Relaxed structures from a DFT study of a Si dangling bond (backed by three C) near the interface of SiO2 on the polar faces of 4H-SiC

They can include metastable forms and reference structures, such as a clean host or a free molecule. Learned potentials proposed many of the starting structures, and made any amorphous part.

A reaction's end (C91H9O63Si120, charge +1), relaxed in HSE06:
283
Lattice="11.0972 0 0 -0.4268 11.089 0 -0.8096 0.6209 25.9901" pbc="T T T"
C 4.06 4.633 0.513
C 3.168 7.624 0.639
C 7.963 1.046 0.743
C 4.935 1.632 0.658
C 0.969 5.299 0.734
C 6.155 6.863 0.714
C 8.273 9.031 0.714
C 10.851 0.113 0.78
C 1.887 2.38 0.773
C 10.013 3.051 0.803
C 7.032 3.89 0.791
C 9.184 6.067 0.816
C 0.182 8.289 0.817
C 5.305 9.816 0.793
C 2.317 10.56 0.772
Si 3.628 2.897 1.241
Si 2.751 5.851 1.179
Si 5.736 5.129 1.302
Si 4.875 8.086 1.341
Si 7.034 10.327 1.28
Si 1.459 0.661 1.391
Si 6.596 2.175 1.361
Si 0.606 3.578 1.396
Si 8.736 4.319 1.401
Si -0.226 6.584 1.446
Si 7.853 7.321 1.358
Si 1.895 8.818 1.353
Si 9.981 9.499 1.387
Si 4.034 11.043 1.371
Si 9.632 1.364 1.509
C 2.75 5.842 3.132
C 6.593 2.151 3.247
C 3.62 2.897 3.17
C 5.726 5.111 3.203
C 7.875 7.319 3.241
C 4.877 8.072 3.225
C 1.905 8.805 3.241
C 7.033 10.312 3.2
C 4.034 11.036 3.25
C 1.468 0.667 3.271
C 9.601 1.387 3.344
C 0.619 3.608 3.273
C 8.735 4.356 3.273
C -0.222 6.571 3.299
C 9.999 9.521 3.269
Si 5.309 3.387 3.846
Si 2.341 4.125 3.824
Si 4.447 6.341 3.825
Si 6.591 8.571 3.837
Si 6.17 0.428 3.865
Si 3.184 1.179 3.86
Si 0.21 1.895 3.925
Si 8.297 2.632 3.894
Si 10.444 4.843 3.896
Si 7.436 5.594 3.857
Si 1.497 7.071 3.854
Si 9.581 7.803 3.891
Si 3.606 9.307 3.868
Si 0.618 10.025 3.884
Si 8.725 10.75 3.903
C 5.311 3.38 5.748
C 2.343 4.125 5.737
C 4.452 6.343 5.731
C 6.589 8.565 5.739
C 6.169 0.416 5.758
C 3.183 1.173 5.764
C 0.2 1.897 5.8
C 8.295 2.631 5.776
C 10.442 4.849 5.776
C 7.44 5.595 5.75
C 1.493 7.072 5.751
C 9.584 7.806 5.775
C 3.607 9.304 5.764
C 0.621 10.029 5.779
C 8.723 10.754 5.784
Si 1.481 0.668 6.401
Si 9.578 1.395 6.383
Si 6.584 2.137 6.375
Si 3.612 2.893 6.385
Si 0.64 3.628 6.378
Si 8.726 4.361 6.37
Si 5.727 5.111 6.358
Si 2.762 5.843 6.38
Si -0.216 6.578 6.368
Si 7.863 7.327 6.359
Si 4.884 8.066 6.367
Si 1.907 8.797 6.386
Si 10.009 9.531 6.396
Si 7.013 10.277 6.393
Si 4.036 11.026 6.388
C 5.724 5.113 8.246
C -0.213 6.583 8.249
C 7.86 7.334 8.239
C 1.478 0.671 8.294
C 9.575 1.392 8.259
C 6.579 2.127 8.261
C 3.612 2.887 8.287
C 0.644 3.629 8.26
C 8.729 4.358 8.253
C 2.759 5.842 8.282
C 4.885 8.065 8.267
C 1.906 8.798 8.281
C 10.01 9.536 8.285
C 7.012 10.281 8.289
C 4.033 11.023 8.288
Si 10.04 3.107 8.843
Si 6.989 3.859 8.831
Si 9.161 6.116 8.817
Si 7.872 0.92 8.91
Si 4.881 1.653 8.935
Si 1.909 2.402 8.92
Si 4.032 4.609 8.914
Si 1.053 5.346 8.904
Si 6.162 6.832 8.882
Si 3.187 7.566 8.91
Si 0.198 8.302 8.893
Si 8.294 9.048 8.895
Si 5.306 9.786 8.915
Si 2.331 10.525 8.91
Si -0.665 11.268 8.901
C 10.051 3.096 10.708
C 6.98 3.849 10.684
C 9.16 6.121 10.672
C 7.876 0.924 10.825
C 1.906 2.411 10.83
C 4.035 4.611 10.827
C 1.052 5.342 10.82
C 6.164 6.831 10.787
C 3.19 7.568 10.82
C 0.192 8.297 10.791
C 8.293 9.047 10.797
C 5.306 9.786 10.824
C 2.326 10.526 10.802
C -0.67 11.277 10.799
C 4.877 1.652 10.868
Si 8.729 4.353 11.084
Si 1.472 0.678 11.4
Si 9.584 1.429 11.442
Si 6.601 2.166 11.444
Si 5.768 5.092 11.383
Si 2.763 5.845 11.449
Si -0.256 6.559 11.374
Si 7.879 7.299 11.369
Si 1.898 8.802 11.407
Si 10.011 9.548 11.375
Si 7.015 10.284 11.428
Si 3.598 2.902 11.498
Si 0.602 3.62 11.45
Si 4.897 8.062 11.453
Si 4.02 11.001 11.473
C 8.735 4.338 12.81
C 1.472 0.679 13.261
C 5.815 5.083 13.266
C -0.285 6.529 13.294
C 7.898 7.27 13.293
C 1.876 8.799 13.287
C 10.01 9.561 13.267
C 7.015 10.281 13.327
C 9.58 1.454 13.426
C 6.617 2.179 13.379
C 0.561 3.626 13.409
C 2.779 5.862 13.365
C 4.915 8.056 13.4
C 4.016 10.981 13.399
C 3.577 2.921 13.466
Si 9.594 7.815 13.736
Si 10.189 4.778 13.838
Si 7.63 5.422 13.791
Si 8.349 2.879 13.867
Si 4.555 6.298 13.921
Si 1.425 7.078 13.879
Si 6.65 8.531 13.932
Si 0.625 10.054 13.87
Si 8.717 10.788 13.909
Si 6.16 0.437 13.961
Si 3.158 1.145 13.961
Si 0.223 1.873 13.991
Si 5.344 3.415 13.96
Si 2.242 4.194 14.044
Si 3.555 9.22 14.029
C 8.718 4.405 15.131
H 1.215 7.173 15.333
O 4.803 6.17 15.547
O 9.534 7.947 15.505
O 0.635 10.19 15.525
O 6.068 0.441 15.577
O 2.942 0.994 15.588
O 0.423 1.643 15.649
O 5.513 3.632 15.588
O 6.999 8.533 15.579
O 3.319 8.936 15.645
O 8.726 10.527 15.558
O 1.979 4.487 15.658
H -0.712 7.929 15.97
Si 1.517 0.527 16.219
H 8.699 4.435 16.217
Si 8.381 9.094 16.182
Si 5.188 4.919 16.514
Si 6.224 0.746 17.142
H 10.403 1.786 17.101
Si 2.399 5.133 17.093
O 2.433 6.752 17.063
Si 3.073 8.245 17.108
O 7.448 1.776 17.322
O 3.88 4.579 17.394
O 6.273 5.287 17.644
O 8.795 8.916 17.692
O 4.886 1.422 17.76
O 4.526 8.2 17.794
O 6.115 10.382 17.816
O 1.209 11.473 17.815
O 10.005 1.526 17.94
O 2.054 9.081 18.047
O 1.505 4.6 18.325
Si 8.604 2.152 18.389
O 8.722 3.775 18.498
Si 5.58 9.078 18.63
O 8.961 6.474 18.7
Si 1.474 10.307 18.941
Si 8.39 7.968 18.961
O 6.785 8.071 19.01
Si 4.548 2.214 19.143
Si 5.88 5.032 19.239
O 2.99 2.617 19.251
O 5.494 3.476 19.38
Si 8.702 5.061 19.484
Si 1.885 3.716 19.65
H 4.827 5.923 19.716
O 0.065 10 19.655
O 8.169 1.455 19.78
O 4.889 9.594 19.97
O 7.225 5.232 20.116
O 2.519 10.641 20.147
O 0.532 3.006 20.178
O 4.937 1.182 20.308
O 9.045 8.592 20.271
O 9.792 4.846 20.64
Si 4.061 10.774 20.679
Si -1.002 9.686 20.831
O 2.44 4.659 20.87
Si 8.672 1.161 21.284
Si -0.505 3.592 21.292
O 9.248 10.975 21.304
O 9.545 2.457 21.726
O 1.057 6.692 21.764
O -0.235 9.005 22.077
O 7.349 0.931 22.203
Si 1.663 5.244 22.178
O 4.527 10.669 22.221
O 0.425 4.209 22.482
Si 0.202 7.625 22.774
Si 5.627 11.526 23.073
O 9.977 6.784 23.223
O 2.542 5.493 23.509
O 5.22 1.567 23.835
O 8.835 4.459 24.127
O 1.153 7.914 24.052
O 4.124 3.7 24.242
O 9.752 2.03 24.336
O 5.078 5.996 24.326
O 3.936 8.188 24.287
O 6.676 8.25 24.303
O 2.377 10.117 24.349
O 6.17 10.655 24.304
O 2.628 1.583 24.383
O 8.713 10.376 24.358
O -0.001 11.253 24.352
Si 9.591 5.874 24.496
Si 3.685 5.173 24.618
Si 4.081 2.203 24.762
Si 5.318 7.517 24.838
Si 2.442 8.564 24.781
Si 7.317 9.674 24.852
Si 1.499 11.324 24.92
Si 9.632 11.63 24.908
Si 8.795 3.121 25.07
O -0.097 5.668 25.313
O 7.444 2.145 25.358
O 8.553 6.761 25.375
H 0.994 3.009 25.669
H 6.253 4.498 25.687
H -0.647 8.865 25.713
H 4.465 10.448 25.691

A reaction's end (C91H9O63Si120, charge +1), relaxed in HSE06:
283
Lattice="11.0972 0 0 -0.4268 11.089 0 -0.8096 0.6209 25.9901" pbc="T T T"
C 4.059 4.633 0.514
C 3.167 7.625 0.637
C 7.962 1.047 0.743
C 4.934 1.633 0.657
C 0.968 5.3 0.732
C 6.154 6.863 0.714
C 8.272 9.031 0.713
C 10.85 0.114 0.779
C 1.886 2.381 0.772
C 10.012 3.051 0.802
C 7.031 3.89 0.79
C 9.183 6.068 0.815
C 0.181 8.29 0.816
C 5.304 9.817 0.792
C 2.317 10.561 0.77
Si 3.627 2.897 1.24
Si 2.751 5.852 1.177
Si 5.735 5.13 1.301
Si 4.874 8.086 1.339
Si 7.033 10.327 1.279
Si 1.458 0.662 1.39
Si 6.595 2.176 1.36
Si 0.606 3.579 1.394
Si 8.736 4.32 1.399
Si -0.227 6.584 1.444
Si 7.852 7.322 1.356
Si 1.894 8.819 1.351
Si 9.98 9.5 1.385
Si 4.033 11.043 1.369
Si 9.632 1.365 1.508
C 2.749 5.843 3.131
C 6.592 2.152 3.246
C 3.619 2.898 3.169
C 5.726 5.112 3.203
C 7.874 7.319 3.24
C 4.875 8.073 3.224
C 1.904 8.805 3.24
C 7.032 10.313 3.199
C 4.033 11.037 3.249
C 1.467 0.668 3.27
C 9.6 1.388 3.342
C 0.618 3.609 3.272
C 8.734 4.357 3.272
C -0.223 6.572 3.298
C 9.998 9.521 3.267
Si 5.308 3.387 3.845
Si 2.34 4.126 3.822
Si 4.446 6.341 3.824
Si 6.59 8.572 3.835
Si 6.169 0.429 3.863
Si 3.184 1.179 3.858
Si 0.209 1.895 3.924
Si 8.296 2.633 3.892
Si 10.443 4.844 3.894
Si 7.435 5.595 3.855
Si 1.496 7.072 3.852
Si 9.579 7.804 3.889
Si 3.605 9.308 3.866
Si 0.617 10.026 3.882
Si 8.724 10.75 3.901
C 5.31 3.381 5.747
C 2.342 4.126 5.737
C 7.439 5.596 5.75
C 4.451 6.344 5.731
C 6.588 8.566 5.737
C 6.167 0.417 5.757
C 3.182 1.174 5.763
C 0.199 1.897 5.799
C 8.294 2.632 5.775
C 10.441 4.849 5.774
C 1.492 7.074 5.75
C 9.582 7.807 5.773
C 3.605 9.305 5.763
C 0.62 10.03 5.778
C 8.721 10.755 5.783
Si 1.48 0.669 6.399
Si 9.576 1.395 6.381
Si 6.583 2.138 6.374
Si 3.611 2.894 6.383
Si 0.639 3.629 6.376
Si 8.725 4.361 6.369
Si 5.726 5.112 6.356
Si 2.761 5.844 6.377
Si -0.218 6.579 6.365
Si 7.861 7.328 6.357
Si 4.883 8.068 6.365
Si 1.906 8.799 6.384
Si 10.008 9.532 6.394
Si 7.012 10.278 6.391
Si 4.035 11.027 6.386
C 5.723 5.114 8.245
C -0.214 6.583 8.247
C 7.859 7.335 8.237
C 1.478 0.672 8.294
C 9.574 1.393 8.257
C 6.578 2.128 8.261
C 3.611 2.888 8.288
C 0.643 3.629 8.258
C 8.728 4.359 8.252
C 2.757 5.844 8.282
C 4.884 8.067 8.265
C 1.906 8.799 8.28
C 10.009 9.538 8.282
C 7.011 10.282 8.287
C 4.032 11.024 8.289
Si 10.038 3.107 8.842
Si 6.988 3.859 8.83
Si 9.159 6.116 8.815
Si 7.871 0.921 8.91
Si 4.88 1.655 8.935
Si 1.908 2.403 8.918
Si 4.032 4.61 8.911
Si 1.051 5.346 8.899
Si 6.161 6.834 8.881
Si 3.188 7.569 8.905
Si 0.195 8.304 8.888
Si 8.293 9.049 8.895
Si 5.307 9.787 8.915
Si 2.33 10.526 8.908
Si -0.667 11.27 8.9
C 10.05 3.095 10.707
C 6.978 3.85 10.684
C 9.156 6.121 10.669
C 7.874 0.926 10.824
C 1.906 2.412 10.829
C 4.035 4.611 10.831
C 1.049 5.343 10.818
C 6.161 6.832 10.782
C 3.191 7.571 10.822
C 0.19 8.297 10.787
C 8.291 9.048 10.792
C 5.306 9.787 10.824
C 2.325 10.528 10.806
C -0.671 11.278 10.794
C 4.875 1.654 10.87
Si 8.727 4.352 11.084
Si 1.466 0.68 11.4
Si 9.582 1.427 11.447
Si 6.602 2.166 11.446
Si 0.599 3.617 11.449
Si 5.772 5.095 11.383
Si 2.763 5.844 11.426
Si -0.267 6.561 11.362
Si 7.876 7.303 11.375
Si 1.894 8.807 11.391
Si 10.006 9.55 11.379
Si 7.017 10.284 11.434
Si 3.596 2.9 11.499
Si 4.904 8.066 11.456
Si 4.022 11.002 11.475
C 8.736 4.339 12.81
C 10.01 9.562 13.25
C 1.473 0.679 13.259
C 5.815 5.083 13.264
C -0.288 6.531 13.298
C 7.899 7.267 13.272
C 1.873 8.797 13.302
C 7.017 10.282 13.325
C 9.578 1.454 13.428
C 6.615 2.181 13.381
C 0.559 3.623 13.407
C 2.78 5.862 13.386
C 4.921 8.061 13.403
C 4.015 10.982 13.4
C 3.576 2.926 13.468
Si 1.423 7.069 13.693
Si 10.185 4.772 13.842
Si 7.637 5.436 13.787
Si 9.578 7.829 13.822
Si 8.35 2.879 13.87
Si 4.578 6.309 13.927
Si 0.599 10.061 13.875
Si 8.722 10.779 13.926
Si 6.168 0.433 13.966
Si 3.157 1.147 13.963
Si 0.218 1.867 13.993
Si 5.347 3.417 13.963
Si 2.233 4.178 14.048
Si 6.671 8.531 13.956
Si 3.572 9.224 14.033
C 8.718 4.409 15.131
H 0.682 7.337 15.326
O 4.816 6.177 15.549
O 9.571 7.943 15.457
O 0.668 10.202 15.519
O 6.059 0.442 15.579
O 2.947 1.018 15.59
O 0.427 1.648 15.649
O 5.511 3.639 15.59
H 1.375 7.104 15.623
O 7.016 8.545 15.581
O 3.312 8.941 15.646
O 8.746 10.502 15.553
O 1.96 4.5 15.658
Si 8.504 8.995 16.125
Si 1.525 0.533 16.221
H 8.706 4.45 16.216
Si 5.204 4.927 16.519
O 2.416 6.768 16.958
Si 6.221 0.742 17.146
H 10.391 1.767 17.091
Si 2.401 5.133 17.092
Si 3.095 8.264 17.117
O 7.452 1.764 17.322
O 3.883 4.606 17.391
O 4.886 1.446 17.744
O 6.28 5.284 17.655
O 8.773 8.921 17.685
O 4.537 8.166 17.8
O 6.068 10.387 17.84
O 1.226 11.468 17.815
O 10.014 1.534 17.947
O 2.074 9.072 18.066
O 1.519 4.638 18.341
Si 8.605 2.146 18.391
O 8.716 3.769 18.506
Si 5.585 9.064 18.642
O 8.952 6.464 18.703
Si 8.397 7.971 18.937
Si 1.473 10.305 18.947
O 6.786 8.064 19.032
Si 4.548 2.215 19.136
O 2.99 2.627 19.239
Si 5.885 5.032 19.253
O 5.484 3.48 19.389
Si 8.701 5.06 19.487
Si 1.894 3.726 19.656
H 4.834 5.929 19.721
O 0.064 10.002 19.653
O 8.169 1.449 19.781
O 4.864 9.564 19.977
O 7.226 5.219 20.134
O 0.538 3.017 20.172
O 2.512 10.643 20.156
O 4.937 1.169 20.29
O 9.051 8.579 20.262
O 9.793 4.843 20.645
Si 4.059 10.765 20.675
Si 10.09 9.676 20.822
O 2.451 4.659 20.88
Si 8.676 1.155 21.282
Si -0.503 3.591 21.29
O 9.244 10.964 21.305
O 9.557 2.447 21.723
O 1.058 6.689 21.765
O -0.234 9.004 22.072
O 7.353 0.935 22.206
Si 1.664 5.242 22.183
O 4.53 10.674 22.217
O 0.428 4.204 22.483
Si 0.201 7.626 22.77
Si 5.629 11.528 23.07
O 9.977 6.784 23.222
O 2.539 5.494 23.516
O 5.221 1.567 23.836
O 8.833 4.46 24.126
O 1.152 7.915 24.05
O 4.125 3.7 24.243
O 9.751 2.031 24.335
O 5.078 5.996 24.327
O 3.936 8.188 24.287
O 6.676 8.25 24.303
O 2.378 10.117 24.349
O 6.169 10.655 24.303
O 2.628 1.584 24.383
O 8.713 10.377 24.358
O -0.001 11.254 24.351
Si 9.591 5.875 24.493
Si 3.685 5.174 24.62
Si 4.082 2.203 24.761
Si 5.318 7.518 24.836
Si 2.441 8.565 24.778
Si 7.316 9.675 24.849
Si 1.498 11.325 24.918
Si 9.631 11.63 24.906
Si 8.794 3.122 25.068
O -0.098 5.667 25.312
O 7.443 2.146 25.358
O 8.554 6.763 25.374
H 0.994 3.01 25.668
H 6.252 4.499 25.686
H -0.648 8.866 25.711
H 4.464 10.448 25.689
